Relaxed structures from a DFT study of the reaction O-Hf(C5H5)(NMe2)2* + H → O-Hf(C5H5)(NMe2)(NMeCH2)* + H2 (hydrogen abstraction by a radical; following O-H* + HfCp(NMe2)3 → O-Hf(C5H5)(NMe2)2* + HNMe2; the grafted Hf is bonded to one O of the surface) on α-cristobalite SiO2(101) with 4.9 single silanols per nm²

They can include metastable forms and reference structures, such as a clean host or a free molecule. Learned potentials proposed many of the starting structures, and made any amorphous part.

A slab (C9H31HfN2O64Si32, net moment 1 μB), relaxed in r2SCAN+rVV10 with the first 40 atoms held:
139
Lattice="12.8567 0 0 -2.0524 12.6918 0 0 0 27.5" pbc="T T F"
H 7.08 2.814 6
H 3.353 5.987 6
H -0.375 9.16 6
H 8.755 12.333 6
H 1.73 0.184 6.474
H 10.859 3.357 6.474
H 7.132 6.53 6.474
H 3.405 9.703 6.474
O 5.86 1.102 7.332
O 2.133 4.275 7.332
O 11.262 7.448 7.332
O 7.535 10.621 7.332
Si 6.589 2.542 7.355
Si 2.862 5.715 7.355
Si -0.866 8.888 7.355
Si 8.264 12.061 7.355
Si 2.254 0.294 7.843
O 9.266 0.518 7.774
Si 11.383 3.467 7.843
O 5.539 3.691 7.774
Si 7.656 6.64 7.843
O 1.812 6.864 7.774
Si 3.929 9.813 7.843
O 10.942 10.037 7.774
O 0 2.816 7.898
O 9.129 5.989 7.898
O 5.402 9.162 7.898
O 1.675 12.335 7.898
Si 5.232 0.017 8.345
O 2.383 1.84 8.29
Si 1.505 3.19 8.345
O 11.512 5.013 8.29
Si 10.634 6.363 8.345
O 7.785 8.186 8.29
Si 6.907 9.536 8.345
O 4.058 11.358 8.29
O 7.806 2.577 8.414
O 4.078 5.75 8.414
O 0.351 8.923 8.414
O 9.48 12.096 8.414
Si 10.777 11.238 8.849
Si 9.109 1.721 8.851
O 10.408 2.679 8.864
Si 5.376 4.891 8.861
O 6.68 5.845 8.864
Si 1.649 8.064 8.854
O 2.954 9.018 8.865
O -0.774 12.19 8.865
O 5.222 0.623 9.848
O 1.534 3.872 9.798
O 10.659 7.004 9.825
O 6.954 10.171 9.822
O 10.549 10.668 10.343
O 8.941 1.151 10.352
O 5.185 4.334 10.37
O 1.448 7.491 10.352
O 0.136 2.152 11.181
Si 0.876 3.595 11.235
O 9.18 5.359 11.238
O 5.478 8.509 11.224
Si 4.602 0.399 11.326
Si 9.987 6.763 11.265
Si 6.268 9.925 11.252
O 1.751 11.684 11.35
O -0.184 4.766 11.582
O 8.986 7.982 11.606
O 5.256 11.143 11.556
O 3.606 1.615 11.694
Si 9.424 1.378 11.882
Si 5.651 4.532 11.913
Si 1.916 7.686 11.89
Si 11.058 10.866 11.865
O 10.906 0.793 12.138
O 3.398 7.087 12.118
O -0.344 10.208 12.056
O 7.129 3.93 12.153
O -1.654 12.431 12.249
Si 12.463 1.145 12.342
O 9.517 2.946 12.257
O 2.046 3.65 12.338
O 5.772 6.101 12.296
O 2.025 9.237 12.308
O 5.8 0.407 12.42
Si 8.674 4.315 12.377
O 11.144 6.76 12.397
Si 4.938 7.48 12.361
O 7.413 9.944 12.393
Si 1.18 10.615 12.433
Si -0.396 5.881 12.737
Si 5.085 12.246 12.734
O 8.384 0.581 12.824
Si 3.324 2.765 12.807
O 0.88 6.872 12.833
Si 8.743 9.099 12.753
O 10.003 10.112 12.842
O 4.616 3.749 12.88
O -0.129 1.873 13.781
O 8.909 4.999 13.842
O 5.124 8.21 13.815
O 1.315 11.206 13.913
H 0.809 1.959 14.033
H 4.882 10.512 14.104
O 2.823 2.16 14.211
H 9.818 4.96 14.169
O -0.733 5.143 14.152
H 6.023 8.196 14.174
O 8.406 8.377 14.174
O 4.953 11.474 14.157
H -0.416 4.236 14.251
H 8.763 7.494 14.318
H 3.252 1.499 14.861
H 10.735 11.654 14.909
H -0.678 12.664 14.903
H 3.104 8.884 15.224
H 5.711 0.493 15.318
C -1.385 12.138 15.556
H 5.262 2.149 15.748
Hf 1.296 11.342 15.882
C 5.193 1.098 16.063
C 2.786 9.39 16.124
H 0.163 0.201 16.167
N 3.795 0.681 16.185
H 4.342 10.966 16.386
N -0.686 11.155 16.389
H 0.907 8.322 16.667
C 3.447 10.481 16.744
C 1.635 9.089 16.891
H 5.731 1.001 17.016
H 3.138 2.528 16.981
H 10.271 10.502 17.05
C -1.514 10.383 17.135
C 3.126 1.458 17.226
H 2.085 1.147 17.331
H -1.102 9.601 17.752
C 2.711 10.843 17.896
C 1.593 9.989 17.986
H 3.618 1.335 18.201
H 2.951 11.65 18.573
H 0.829 10.034 18.746
